Relaxed point defects in Ag5Ba2LaS6 (C2/m)

Each is one defect in a periodic cell, named by the atoms that it adds and removes. Nearby atoms may have rearranged, and its site needn't be the most stable one. Unless it was free, the lattice is the bulk crystal's, which may come from another functional.

One S vacancy (Ag25Ba10La5S29, charge +2), loosely relaxed in r2SCAN+rVV10:
69
Lattice="-0.8021 0 11.153 6.944 -10.619 -0.0141 6.944 10.619 -0.0141" pbc="T T T"
Ag 6.922 -2.039 0.005
Ag 6.921 2.041 0.005
Ag 4.655 0.002 0.067
Ag 4.907 -4.289 0.407
Ag 11.984 -2.122 0.377
Ag 11.984 2.123 0.373
Ag 4.906 4.295 0.406
S 9.083 -2.093 1.045
S 9.083 2.095 1.045
S 9.068 -6.334 1.074
S 9.068 6.337 1.076
S 2.241 -0.002 1.154
S 5.631 -8.473 2.837
Ag 7.023 -6.295 2.805
Ag 7.236 -2.454 2.753
Ag 0.074 0 2.837
Ag 7.235 2.463 2.75
Ag 7.023 6.3 2.806
S 5.629 8.474 2.84
S 5.512 -4.193 2.867
S 5.51 4.201 2.864
Ba 10.235 -4.236 3.217
Ba 10.244 0.001 3.199
Ba 10.239 4.235 3.222
Ba 3.051 -2.216 3.253
Ba 3.048 2.226 3.257
S 8.428 -2.081 4.944
S 8.424 2.085 4.942
S 8.407 -6.332 4.987
S 1.47 -0.001 4.997
S 8.409 6.344 4.989
La 6.514 -8.493 5.583
La 6.519 -4.227 5.589
La 6.52 4.226 5.591
La 6.514 8.5 5.584
La 6.629 0.005 5.758
S 4.64 -6.358 6.139
S 4.656 -2.064 6.074
S 11.585 -0.001 6.136
S 4.657 2.061 6.081
S 4.64 6.367 6.137
Ba 2.874 0.001 7.821
Ba 2.886 -4.271 7.904
Ba 9.889 -2.125 7.927
Ba 9.891 2.131 7.92
Ba 2.885 4.273 7.902
S 7.495 -8.489 8.295
Ag 6.032 -6.362 8.305
S 7.481 -4.224 8.281
Ag 5.99 -2.139 8.306
S 7.479 0.003 8.318
Ag 12.993 0 8.296
Ag 5.992 2.143 8.309
S 7.482 4.23 8.284
Ag 6.032 6.365 8.305
S 7.496 8.491 8.293
S 4.015 -2.179 10.048
S 4.015 2.184 10.048
S 3.997 -6.378 10.062
S 10.998 0 10.076
S 3.998 6.385 10.06
Ag 8.156 -4.214 10.714
Ag 1.202 -2.158 10.748
Ag 8.234 0.002 10.717
Ag 8.156 4.217 10.716
Ag 1.2 2.157 10.75
Ag 6.147 -6.329 11.123
Ag 6.148 6.332 11.124
Ag -0.7 -0.001 11.152

One S vacancy (Ag25Ba10La5S29, charge -2), loosely relaxed in r2SCAN+rVV10:
69
Lattice="-0.8021 0 11.153 6.944 -10.619 -0.0141 6.944 10.619 -0.0141" pbc="T T T"
Ag 1.952 -1.415 -0.001
Ag 13.538 0.019 0.144
Ag 5.111 -4.301 0.333
Ag 5.116 4.306 0.333
Ag 11.752 -2.071 0.435
Ag 4.283 -0.001 0.415
Ag 11.735 2.092 0.442
S 9.146 -6.54 0.97
S 9.146 6.545 0.969
S 9.104 -2.161 1.062
S 9.1 2.16 1.066
Ag 7.094 -6.419 2.747
Ag 0.37 -0.002 2.654
S 5.639 0.001 2.746
Ag 7.096 6.424 2.749
S 5.629 -4.265 2.813
Ag 7.062 -2.117 2.779
Ag 7.058 2.122 2.781
S 5.628 4.269 2.814
S 5.518 -8.451 2.947
S 5.52 8.454 2.947
Ba 10.181 -4.295 3.17
Ba 3.307 -2.112 3.178
Ba 10.226 0.001 3.238
Ba 3.305 2.115 3.178
Ba 10.177 4.3 3.175
S 1.516 -0.002 4.904
S 8.454 -6.375 4.962
S 8.442 -2.13 4.956
S 8.441 2.132 4.956
S 8.453 6.383 4.965
La 6.556 -4.257 5.538
La 6.524 0.002 5.504
La 6.556 4.258 5.538
La 6.572 -8.504 5.588
La 6.571 8.508 5.588
S 4.665 -6.348 6.137
S 4.645 -2.134 6.086
S 4.646 2.136 6.087
S 4.666 6.354 6.134
S 11.642 0 6.154
Ba 9.831 -2.144 7.854
Ba 9.829 2.148 7.85
Ba 2.909 -4.225 7.969
Ba 2.918 0.003 8
Ba 2.91 4.228 7.969
S 7.515 -4.255 8.249
S 7.468 0.001 8.197
Ag 6.049 -6.385 8.307
Ag 6.034 -2.14 8.257
Ag 6.035 2.14 8.258
S 7.514 4.261 8.25
Ag 6.047 6.389 8.306
S 7.512 -8.501 8.365
Ag 13.007 0.002 8.448
S 7.512 8.504 8.362
S 10.759 0.004 9.853
S 4.103 -2.161 10.032
S 4.102 2.164 10.035
S 4.015 -6.415 10.064
S 4.015 6.423 10.069
Ag 8.188 0.001 10.668
Ag 7.995 -4.391 10.757
Ag 7.998 4.392 10.759
Ag 6.192 -6.782 11.089
Ag 6.214 -2.076 11.086
Ag 1.163 1.429 11.142
Ag 6.214 2.079 11.086
Ag 6.192 6.779 11.089

One S vacancy (Ag25Ba10La5S29, charge +1, atomic moments summing to 0.5 μB), relaxed in r2SCAN+rVV10:
69
Lattice="-0.8021 0 11.153 6.944 -10.619 -0.0141 6.944 10.619 -0.0141" pbc="T T T"
Ag 6.956 -2.021 0.012
Ag 6.956 2.027 0.011
Ag 4.942 -4.238 0.362
Ag 11.928 -2.117 0.354
Ag 11.931 2.121 0.354
Ag 4.942 4.247 0.361
Ag 5.144 0.004 0.879
S 9.075 -6.334 1.037
S 9.075 6.335 1.038
S 9.094 -2.102 1.068
S 2.297 0.001 1.094
S 9.093 2.106 1.068
S 5.644 -8.472 2.815
Ag 7.021 -6.275 2.787
S 5.59 -4.112 2.819
Ag 6.879 -1.772 2.766
Ag 0.136 0.001 2.806
Ag 6.878 1.778 2.765
S 5.587 4.116 2.819
Ag 7.02 6.276 2.787
S 5.643 8.475 2.815
Ba 10.196 -4.242 3.174
Ba 3.133 -2.184 3.215
Ba 10.219 0.003 3.186
Ba 3.132 2.186 3.216
Ba 10.198 4.245 3.174
S 8.361 -2.057 4.881
S 8.36 2.062 4.88
S 8.414 -6.332 4.974
S 1.495 0.002 4.994
S 8.413 6.335 4.974
La 6.515 -4.211 5.527
La 6.514 4.214 5.527
La 6.539 -8.478 5.556
La 6.539 8.48 5.556
La 6.575 0.003 5.731
S 4.628 -6.361 6.118
S 4.634 -2.076 6.133
S 11.596 0.002 6.111
S 4.632 2.08 6.134
S 4.628 6.363 6.119
Ba 2.891 -4.24 7.934
Ba 9.866 -2.125 7.885
Ba 9.866 2.129 7.886
Ba 2.89 4.243 7.934
Ba 2.868 0.003 7.957
S 7.489 -4.226 8.243
S 7.489 4.229 8.244
S 7.483 -8.478 8.285
Ag 6.022 -6.351 8.284
Ag 5.984 -2.139 8.347
S 7.498 0.002 8.33
Ag 13.001 0.001 8.276
Ag 5.983 2.141 8.346
Ag 6.024 6.353 8.285
S 7.484 8.482 8.285
S 3.989 -6.365 10.049
S 11.017 0.003 10.034
S 3.99 6.37 10.047
S 4.014 -2.052 10.129
S 4.014 2.059 10.129
Ag 8.108 -4.176 10.703
Ag 1.238 -2.144 10.742
Ag 8.298 0.001 10.718
Ag 1.233 2.145 10.743
Ag 8.108 4.179 10.703
Ag 6.14 -6.346 11.108
Ag -0.692 -0.001 11.147
Ag 6.141 6.352 11.108

One S vacancy (Ag25Ba10La5S29, charge -1, atomic moments summing to 0.5 μB), loosely relaxed in r2SCAN+rVV10:
69
Lattice="-0.8021 0 11.153 6.944 -10.619 -0.0141 6.944 10.619 -0.0141" pbc="T T T"
Ag 13.74 0.01 0.054
Ag 5.057 -4.302 0.36
Ag 11.791 -2.048 0.411
Ag 4.424 0 0.434
Ag 11.784 2.057 0.412
Ag 5.056 4.308 0.359
S 9.128 -6.554 0.979
S 9.076 -2.158 1.049
S 9.128 6.556 0.979
S 9.075 2.161 1.051
Ag 0.256 0 2.694
Ag 7.098 -6.407 2.764
S 5.624 -4.267 2.836
Ag 7.045 -2.109 2.791
S 5.589 0.002 2.778
Ag 7.044 2.114 2.792
S 5.624 4.271 2.835
Ag 7.098 6.411 2.764
S 5.564 -8.488 2.885
S 5.562 8.49 2.885
Ba 10.18 -4.291 3.16
Ba 3.277 -2.101 3.188
Ba 10.188 0.004 3.206
Ba 3.278 2.105 3.188
Ba 10.179 4.292 3.166
S 1.518 0.004 4.897
S 8.459 -6.379 4.969
S 8.435 -2.128 4.957
S 8.438 2.131 4.955
S 8.456 6.383 4.97
La 6.527 0.008 5.53
La 6.549 -8.495 5.579
La 6.551 -4.266 5.559
La 6.554 4.261 5.558
La 6.552 8.502 5.58
S 4.649 -6.357 6.126
S 4.642 -2.136 6.122
S 11.604 0.002 6.129
S 4.636 2.142 6.125
S 4.648 6.359 6.126
Ba 9.842 -2.141 7.873
Ba 2.912 0.002 7.928
Ba 9.841 2.149 7.868
Ba 2.906 -4.243 7.963
Ba 2.904 4.243 7.964
S 7.468 0.002 8.225
S 7.521 -8.495 8.324
Ag 6.044 -6.396 8.298
S 7.504 -4.252 8.27
Ag 6.025 -2.134 8.294
Ag 6.025 2.136 8.295
S 7.501 4.258 8.271
Ag 6.043 6.401 8.298
S 7.52 8.5 8.326
Ag 13.017 0.003 8.36
S 10.834 0.003 9.916
S 4.015 -6.412 10.065
S 4.02 -2.132 10.073
S 4.019 2.136 10.074
S 4.014 6.418 10.065
Ag 8.193 0.002 10.689
Ag 8.027 -4.368 10.774
Ag 8.025 4.372 10.774
Ag 6.182 -6.667 11.092
Ag 6.157 -2.083 11.109
Ag 1.299 -1.467 11.06
Ag 1.305 1.474 11.057
Ag 6.157 2.089 11.109
Ag 6.181 6.668 11.093

One Ag vacancy (Ag24Ba10La5S30, charge -1), loosely relaxed in r2SCAN+rVV10:
69
Lattice="-0.8021 0 11.153 6.944 -10.619 -0.0141 6.944 10.619 -0.0141" pbc="T T T"
Ag 6.87 -2.036 0.026
Ag 6.871 2.04 0.026
Ag 4.984 -4.256 0.383
Ag 11.838 -2.097 0.4
Ag 11.839 2.101 0.4
Ag 4.982 4.262 0.383
S 9.082 -6.367 1.054
S 9.034 -2.118 1.083
S 2.112 0.001 1.086
S 9.035 2.122 1.081
S 9.082 6.37 1.055
Ag 7.049 -6.393 2.796
S 5.589 -4.264 2.848
Ag 7.014 -2.1 2.83
Ag 0.119 0.003 2.825
S 5.594 0.001 2.84
Ag 7.015 2.105 2.829
S 5.59 4.269 2.848
Ag 7.05 6.399 2.796
S 5.561 -8.503 2.859
S 5.56 8.507 2.86
Ba 10.169 -4.259 3.192
Ba 3.266 -2.091 3.168
Ba 10.155 0.008 3.206
Ba 3.267 2.095 3.173
Ba 10.172 4.257 3.194
S 8.446 -6.378 4.964
S 8.446 -2.134 4.991
S 1.517 0.003 5.007
S 8.449 2.139 4.99
S 8.445 6.382 4.966
La 6.518 0.009 5.549
La 6.564 -8.501 5.558
La 6.542 -4.262 5.56
La 6.542 4.255 5.56
La 6.565 8.51 5.559
S 4.65 -6.387 6.136
S 4.653 -2.139 6.137
S 11.588 0.002 6.123
S 4.648 2.144 6.142
S 4.652 6.391 6.133
Ba 2.922 -4.258 7.927
Ba 9.847 -2.115 7.908
Ba 9.849 2.124 7.905
Ba 2.919 4.259 7.922
Ba 2.953 0.002 8
S 7.507 -8.493 8.27
Ag 6.038 -6.38 8.307
S 7.503 -4.249 8.27
Ag 6.023 -2.131 8.338
S 7.498 0.003 8.298
Ag 12.999 0.002 8.288
Ag 6.024 2.137 8.339
S 7.502 4.255 8.27
Ag 6.04 6.385 8.306
S 7.508 8.498 8.269
S 3.99 -2.166 10.046
S 10.952 0.002 10.024
S 3.991 2.171 10.047
S 4.002 -6.409 10.061
S 4.003 6.414 10.059
Ag 8.078 -4.23 10.74
Ag 1.324 -2.076 10.733
Ag 8.141 0.002 10.745
Ag 1.322 2.078 10.732
Ag 8.076 4.234 10.74
Ag 6.151 -6.446 11.122
Ag 13.079 0.002 11.121
Ag 6.151 6.452 11.122

One Ba vacancy (Ag25Ba9La5S30, charge -2), loosely relaxed in r2SCAN+rVV10:
69
Lattice="-0.8021 0 11.153 6.944 -10.619 -0.0141 6.944 10.619 -0.0141" pbc="T T T"
Ag 6.974 -2.137 -0.009
Ag 6.975 2.132 -0.009
Ag 4.933 -0.002 0.343
Ag 4.983 -4.226 0.388
Ag 11.876 -2.126 0.388
Ag 11.874 2.128 0.387
Ag 4.985 4.224 0.389
S 9.082 -6.398 1.065
S 9.098 -2.133 1.082
S 2.129 -0.002 1.09
S 9.098 2.128 1.082
S 9.083 6.394 1.065
Ag 7.048 -6.402 2.798
Ag 7.045 -2.133 2.826
Ag 0.076 -0.002 2.833
S 5.598 -0.003 2.839
Ag 7.043 2.128 2.826
Ag 7.048 6.4 2.799
S 5.547 -8.495 2.869
S 5.599 -4.27 2.851
S 5.598 4.266 2.851
S 5.546 8.489 2.87
Ba 10.171 -4.272 3.209
Ba 3.242 -2.111 3.219
Ba 10.152 -0.002 3.228
Ba 3.239 2.105 3.22
Ba 10.175 4.265 3.216
S 8.458 -6.403 4.964
S 8.436 -2.121 4.988
S 1.473 -0.002 4.953
S 8.435 2.109 4.987
S 8.455 6.4 4.964
La 6.592 -8.518 5.594
La 6.558 -4.268 5.574
La 6.439 -0.003 5.617
La 6.563 4.256 5.572
La 6.593 8.518 5.594
S 4.641 -6.365 6.123
S 4.697 -2.198 6.08
S 11.58 -0.004 6.129
S 4.693 2.196 6.084
S 4.639 6.359 6.123
Ba 2.899 -4.102 7.915
Ba 9.851 -2.167 7.906
Ba 9.857 2.163 7.9
Ba 2.888 4.098 7.915
S 7.412 -8.471 8.293
Ag 6.014 -6.352 8.294
S 7.52 -4.253 8.271
Ag 5.987 -2.107 8.303
S 7.518 -0.004 8.274
Ag 13.01 -0.005 8.291
Ag 5.983 2.094 8.304
S 7.517 4.245 8.274
Ag 6.011 6.341 8.294
S 7.41 8.462 8.295
S 10.932 -0.001 10.04
S 3.989 -6.357 10.055
S 4.038 -2.134 10.08
S 4.038 2.132 10.082
S 3.989 6.355 10.057
Ag 8.159 -4.277 10.723
Ag 1.258 -2.068 10.684
Ag 8.153 -0.002 10.725
Ag 1.261 2.067 10.684
Ag 8.159 4.273 10.724
Ag 6.139 -10.615 11.135
Ag 6.15 -6.415 11.116
Ag 6.15 6.413 11.116

One La vacancy (Ag25Ba10La4S30, charge -3), relaxed in r2SCAN+rVV10:
69
Lattice="-0.8021 0 11.153 6.944 -10.619 -0.0141 6.944 10.619 -0.0141" pbc="T T T"
Ag 11.946 -2.137 0.347
Ag 11.867 2.122 0.342
Ag 5.009 -4.237 0.356
Ag 4.85 0.054 0.421
Ag 4.853 4.194 0.422
S 9.083 -6.358 1.095
S 9.085 -2.085 1.064
S 2.14 -0.019 1.106
S 9.045 2.121 1.113
S 9.085 6.326 1.064
S 5.581 -8.499 2.746
S 5.608 -4.239 2.814
Ag 7.031 -2.086 2.811
Ag 7.01 2.124 2.816
Ag 7.031 6.331 2.811
S 5.608 8.484 2.816
Ag 7.01 -6.447 2.92
S 5.527 0.021 2.871
Ag 0.072 0.071 2.932
S 5.526 4.223 2.872
Ba 10.169 -4.225 3.214
Ba 3.226 -2.152 3.225
Ba 10.272 0.026 3.257
Ba 10.276 4.216 3.255
Ba 3.021 2.122 3.385
S 8.543 -6.195 4.957
S 8.423 -2.106 4.965
S 1.601 -0.18 4.971
S 8.434 2.124 4.963
S 8.423 6.347 4.965
La 6.549 -4.334 5.559
La 6.548 -0.016 5.559
La 6.546 4.262 5.559
La 6.548 8.581 5.559
S 11.489 -0.18 6.147
S 4.548 -6.194 6.161
S 4.669 -2.108 6.153
S 4.659 2.124 6.156
S 4.671 6.35 6.153
Ba 10.064 2.122 7.736
Ba 2.916 -4.225 7.906
Ba 9.861 -2.153 7.892
Ba 2.816 0.027 7.859
Ba 2.814 4.219 7.86
Ag 6.08 -6.447 8.198
S 7.565 0.02 8.247
Ag 13.021 0.074 8.182
S 7.564 4.223 8.246
S 7.482 -4.239 8.305
Ag 6.061 -2.087 8.307
Ag 6.084 2.121 8.303
Ag 6.062 6.331 8.308
S 7.482 8.486 8.303
S 7.51 -8.497 8.372
S 4.008 -6.357 10.024
S 10.951 -0.018 10.011
S 4.047 2.123 10.004
S 4.006 -2.083 10.053
S 4.006 6.329 10.053
Ag 8.243 0.051 10.696
Ag 8.239 4.191 10.695
Ag 8.083 -4.239 10.761
Ag 1.144 -2.141 10.772
Ag 1.226 2.122 10.775
Ag 6.146 -10.584 11.132
Ag 6.145 -6.414 11.136
Ag 6.145 -2.013 11.135
Ag 6.144 2.118 11.136
Ag 6.144 6.266 11.136

One interstitial S atom (Ag25Ba10La5S31, charge -2), loosely relaxed in r2SCAN+rVV10:
71
Lattice="-0.8021 0 11.153 6.944 -10.619 -0.0141 6.944 10.619 -0.0141" pbc="T T T"
Ag 7.104 -6.543 0.047
Ag 7.111 -1.962 0.042
Ag 6.985 6.386 -0.009
Ag 11.993 -2.12 0.384
Ag 5.003 0.029 0.383
Ag 11.943 2.085 0.371
Ag 5.06 4.249 0.391
Ag 4.978 -4.253 0.558
S 9.482 -1.808 0.849
S 2.541 3.936 0.851
S 2.139 -0.069 1.111
S 9.083 2.193 1.095
S 9.081 6.374 1.122
S 7.459 -4.249 1.496
Ag 0.073 0.043 2.825
Ag 7.02 2.079 2.809
Ag 7.059 6.372 2.847
S 5.535 -8.479 2.857
Ag 6.751 -6.272 2.872
Ag 6.752 -2.225 2.868
S 5.534 -0.018 2.859
S 5.637 4.243 2.886
S 5.637 8.498 2.89
Ba 10.128 -4.248 3.005
Ba 10.148 -0.001 3.197
Ba 3.205 2.126 3.207
Ba 3.066 -2.06 3.323
Ba 10.006 4.18 3.312
S 4.966 -4.247 3.358
S 8.405 -6.361 4.924
S 8.398 -2.133 4.929
S 1.442 0.034 5.034
S 8.383 2.09 5.022
S 8.365 6.373 5.09
La 6.522 -8.464 5.55
La 6.5 -4.255 5.596
La 6.517 -0.024 5.55
La 6.493 4.241 5.593
La 6.498 8.505 5.595
S 11.563 0.008 6.113
S 4.618 2.116 6.125
S 4.597 6.374 6.127
S 4.626 -6.412 6.243
S 4.631 -2.087 6.237
Ba 9.853 -2.109 7.936
Ba 2.926 -0.02 7.933
Ba 9.867 2.143 7.922
Ba 2.908 4.234 7.948
Ba 2.938 -4.251 8.009
S 7.555 -8.504 8.199
S 7.543 -4.248 8.239
S 7.553 0.006 8.196
Ag 13.028 0.013 8.256
Ag 6.078 2.107 8.267
S 7.52 4.248 8.286
Ag 6.049 6.372 8.285
S 7.525 8.492 8.284
Ag 6.069 -6.392 8.392
Ag 6.071 -2.109 8.387
S 11.063 0.049 9.945
S 4.117 2.071 9.961
S 4.087 6.375 10.009
S 4.06 -6.383 10.113
S 4.064 -2.119 10.112
Ag 8.152 -4.261 10.629
Ag 8.179 0.197 10.618
Ag 1.236 1.921 10.633
Ag 1.301 -2.174 10.735
Ag 8.229 4.303 10.726
Ag -0.758 -0.064 11.139
Ag 6.186 2.178 11.123

One interstitial S atom (Ag25Ba10La5S31, charge -1, atomic moments summing to 0.7 μB), relaxed in r2SCAN+rVV10:
71
Lattice="-0.8021 0 11.153 6.944 -10.619 -0.0141 6.944 10.619 -0.0141" pbc="T T T"
Ag 7.068 -6.55 0.025
Ag 7.068 -1.953 0.024
Ag 6.996 6.378 -0.015
Ag 12.006 -2.12 0.38
Ag 4.971 0.035 0.392
Ag 11.913 2.083 0.379
Ag 5.064 4.251 0.388
Ag 4.91 -4.252 0.467
S 9.438 -6.577 0.816
S 9.438 -1.921 0.819
S 2.141 -0.03 1.105
S 9.087 2.153 1.089
S 9.093 6.372 1.113
S 7.363 -4.249 1.56
Ag 0.076 0.039 2.826
Ag 7.024 2.085 2.81
Ag 7.054 6.372 2.836
S 5.53 -8.493 2.859
Ag 6.8 -6.344 2.893
Ag 6.799 -2.156 2.894
S 5.531 -0.004 2.861
S 5.631 4.244 2.874
S 5.63 8.497 2.878
Ba 10.154 -4.249 3.09
Ba 10.157 -0.029 3.186
Ba 3.215 2.152 3.196
S 5.073 -4.248 3.274
Ba 3.079 -2.06 3.301
Ba 10.023 4.181 3.29
S 8.42 -6.368 4.929
S 8.417 -2.131 4.933
S 1.457 0.037 5.019
S 8.398 2.087 5.007
S 8.39 6.371 5.061
La 6.521 -8.482 5.564
La 6.528 -4.255 5.647
La 6.523 -0.012 5.566
La 6.509 4.244 5.585
La 6.514 8.5 5.586
S 11.568 -0.002 6.106
S 4.624 2.124 6.118
S 4.612 6.372 6.126
S 4.627 -6.403 6.222
S 4.631 -2.095 6.22
Ba 9.848 -2.111 7.929
Ba 2.922 -0.005 7.92
Ba 9.864 2.13 7.906
Ba 2.902 4.236 7.941
Ba 2.928 -4.251 7.983
S 7.543 -8.5 8.212
S 7.541 0.005 8.214
S 7.525 -4.249 8.336
Ag 13.018 0.012 8.258
Ag 6.068 2.112 8.271
S 7.52 4.242 8.283
Ag 6.07 6.371 8.276
S 7.523 8.5 8.283
Ag 6.057 -6.388 8.371
Ag 6.06 -2.112 8.37
S 11.045 0.04 9.959
S 4.099 2.084 9.975
S 4.105 6.374 9.993
S 4.045 -6.396 10.102
S 4.045 -2.103 10.102
Ag 8.195 0.159 10.636
Ag 1.253 1.959 10.646
Ag 1.269 -2.151 10.743
Ag 8.206 4.277 10.73
Ag 8.242 -4.25 10.801
Ag -0.764 -0.029 11.141
Ag 6.179 2.153 11.125

One interstitial Ag atom (Ag26Ba10La5S30, charge +1), relaxed in r2SCAN+rVV10:
71
Lattice="-0.8021 0 11.153 6.944 -10.619 -0.0141 6.944 10.619 -0.0141" pbc="T T T"
Ag 6.94 -10.57 0.026
Ag 6.939 2.067 0.029
Ag 6.985 6.375 0.03
Ag 4.694 -4.249 0.318
Ag 11.958 -2.129 0.422
Ag 11.773 2.07 0.438
Ag 5.017 4.257 0.438
Ag 4.836 0.051 0.456
S 9.1 -6.361 1.076
S 9.1 -2.138 1.077
S 2.116 0.009 1.146
S 9.058 2.112 1.135
S 9.081 6.37 1.137
Ag 7.362 -4.253 1.325
S 5.535 -8.532 2.894
Ag 7.037 -6.55 2.887
S 5.475 -4.248 2.922
Ag 7.03 -1.957 2.891
Ag 0.091 0.005 2.88
S 5.538 0.034 2.898
Ag 7.037 2.118 2.872
S 5.602 4.244 2.891
Ag 7.036 6.372 2.876
S 5.6 8.498 2.891
Ba 10.263 -4.248 3.307
Ba 3.191 -2.099 3.28
Ba 10.173 -0.017 3.271
Ba 3.235 2.138 3.283
Ba 10.134 4.223 3.266
S 8.434 -6.36 5
S 8.43 -2.139 5.003
S 1.49 0.02 5.045
S 8.435 2.106 5.033
S 8.444 6.372 5.029
La 6.533 -8.501 5.617
La 6.542 -4.252 5.613
La 6.535 0.006 5.62
La 6.564 4.245 5.615
La 6.563 8.5 5.614
S 4.644 -6.371 6.171
S 4.645 -2.126 6.17
S 11.596 -0.008 6.168
S 4.655 2.133 6.182
S 4.672 6.373 6.189
Ba 2.918 -4.249 7.948
Ba 9.861 -2.123 7.904
Ba 2.917 0.009 7.942
Ba 9.857 2.117 7.93
Ba 2.921 4.247 7.917
S 7.498 -8.483 8.316
Ag 6.032 -6.362 8.326
S 7.495 -4.25 8.301
Ag 6.033 -2.141 8.325
S 7.494 -0.012 8.318
Ag 13.004 0.001 8.328
Ag 6.059 2.128 8.346
S 7.524 4.239 8.327
Ag 6.117 6.374 8.322
S 7.526 8.508 8.325
S 4.096 6.372 10.043
S 4.028 -6.415 10.105
S 4.029 -2.08 10.105
S 10.956 -0.033 10.065
S 4.012 2.158 10.084
Ag 8.509 -4.249 10.589
Ag 8.269 0.075 10.721
Ag 1.328 2.045 10.733
Ag 1.195 -2.106 10.79
Ag 8.129 4.225 10.779
Ag 6.178 -6.667 11.126
Ag 6.178 -1.839 11.127

One interstitial Ba atom (Ag25Ba11La5S30, charge +2), relaxed in r2SCAN+rVV10:
71
Lattice="-0.8021 0 11.153 6.944 -10.619 -0.0141 6.944 10.619 -0.0141" pbc="T T T"
Ag 6.957 -10.575 0.044
Ag 7.01 -1.173 0.012
Ag 3.441 5.199 0.068
Ag 6.749 6.426 0.058
Ag 4.12 -4.204 0.26
Ag 11.766 -1.982 0.463
Ag 4.65 0.125 0.486
Ag 11.616 2.027 0.498
Ag 5.681 3.755 0.691
S 8.77 -6.738 1.141
S 9.04 -2.08 1.119
S 2.09 -0.139 1.19
S 9.082 2.165 1.152
S 8.805 6.338 1.234
S 5.552 -4.19 2.672
Ag 7.003 -2.053 2.788
Ag 7.015 2.164 2.814
S 5.558 -8.465 2.887
Ag 6.916 -6.317 2.87
Ag 0.058 0.056 2.912
S 5.552 0.057 2.877
S 5.538 8.576 2.898
S 5.496 4.324 3.005
Ag 6.882 6.457 2.977
Ba 10.154 -4.171 3.335
Ba 3.21 -2.121 3.319
Ba 10.149 0.036 3.317
Ba 10.154 4.277 3.265
Ba 3.204 2.111 3.356
S 8.398 -6.307 4.98
S 8.378 -2.071 4.975
S 8.4 2.179 5.015
S 8.425 6.413 5.038
S 1.482 0.04 5.062
La 6.5 -4.184 5.504
La 6.537 -8.445 5.581
La 6.527 0.047 5.588
La 6.536 8.552 5.616
La 6.561 4.307 5.655
S 4.625 -6.319 6.12
S 4.646 -2.076 6.168
S 11.606 0.076 6.173
S 4.646 2.17 6.184
S 4.661 6.435 6.188
Ba 9.814 -2.026 7.811
Ba 2.919 4.335 7.838
Ba 2.92 -4.198 7.909
Ba 2.95 0.01 7.926
Ba 9.865 2.225 7.921
Ag 6.006 -6.228 8.205
S 7.51 -4.183 8.185
Ag 6.129 2.192 8.222
S 7.55 -8.415 8.339
Ag 6.048 -2.073 8.339
Ag 13.113 0.048 8.268
Ag 6.085 6.425 8.347
S 7.545 8.534 8.328
S 7.506 0.062 8.36
S 7.521 4.318 8.368
S 11.083 0.07 9.948
S 4.178 2.237 10.021
S 3.97 6.633 9.956
S 4.121 -6.323 10.129
S 4.136 -2.088 10.15
Ag 6.209 -7.706 10.575
Ag 8.668 0 10.749
Ag 1.107 -2.21 10.783
Ag 1.747 1.827 10.783
Ag 7.911 4.232 10.833
Ag 6.363 1.647 10.978
Ba 6.462 -4.343 11.076

One interstitial La atom (Ag25Ba10La6S30, charge +3), relaxed in r2SCAN+rVV10:
71
Lattice="-0.8021 0 11.153 6.944 -10.619 -0.0141 6.944 10.619 -0.0141" pbc="T T T"
Ag 6.929 -6.495 0.04
Ag 7.101 -2.128 -0.007
Ag 7.073 -9.489 0.073
Ag 10.515 -1.229 0.082
La 6.748 8.437 0.122
Ag 6.745 2.492 0.269
Ag 5.089 -4.206 0.39
Ag 5.11 0.038 0.368
Ag 11.568 2.28 0.5
Ag 4.535 4.389 0.472
S 1.961 -0.228 1.013
S 8.747 6.344 0.975
S 8.951 1.985 1.214
S 8.982 -6.428 1.252
S 9.003 -2.465 1.325
S 5.535 -0.065 2.834
Ag 0.099 -0.01 2.839
S 5.629 8.45 2.819
S 5.518 -8.568 2.875
Ag 6.914 -6.422 2.916
S 5.497 -4.313 2.856
Ag 6.911 -2.184 2.881
S 5.579 4.175 2.85
Ag 7.008 6.293 2.862
Ag 6.963 2.039 3.007
Ba 3.209 -2.187 3.302
Ba 3.21 2.01 3.26
Ba 10.126 4.209 3.299
Ba 10.209 -4.367 3.378
Ba 10.151 -0.082 3.381
S 8.417 -6.438 5.005
S 8.396 -2.192 5.01
S 1.484 -0.049 5.013
S 8.415 6.327 5.021
S 8.43 2.076 5.053
La 6.538 -8.537 5.584
La 6.523 -4.314 5.574
La 6.491 -0.059 5.556
La 6.548 4.181 5.615
La 6.584 8.472 5.589
S 4.68 6.348 6.149
S 4.636 -6.425 6.172
S 4.638 -2.183 6.158
S 11.633 -0.072 6.192
S 4.666 2.085 6.19
Ba 9.84 -2.175 7.807
Ba 2.962 4.251 7.85
Ba 2.933 -4.273 7.887
Ba 2.937 0.002 7.903
Ba 9.871 2.096 7.875
Ag 6.197 -2.226 8.21
S 7.548 -0.071 8.206
Ag 6.015 6.472 8.224
S 7.533 -8.523 8.301
Ag 6.094 -6.413 8.295
S 7.559 -4.33 8.297
Ag 13.117 -0.049 8.296
Ag 6.081 2.069 8.391
S 7.478 4.234 8.39
S 7.506 8.456 8.564
S 4.267 -2.052 9.939
S 4.057 -6.304 10.028
S 11.242 0.086 10.063
S 4.021 2.138 10.058
S 4.108 6.503 10.136
Ag 7.605 0.474 10.526
Ag 1.551 2.525 10.59
Ag 6.207 5.193 10.641
Ag 8.198 -4.396 10.723
Ag 8.611 3.977 10.84
Ag 2.072 -2.361 10.918
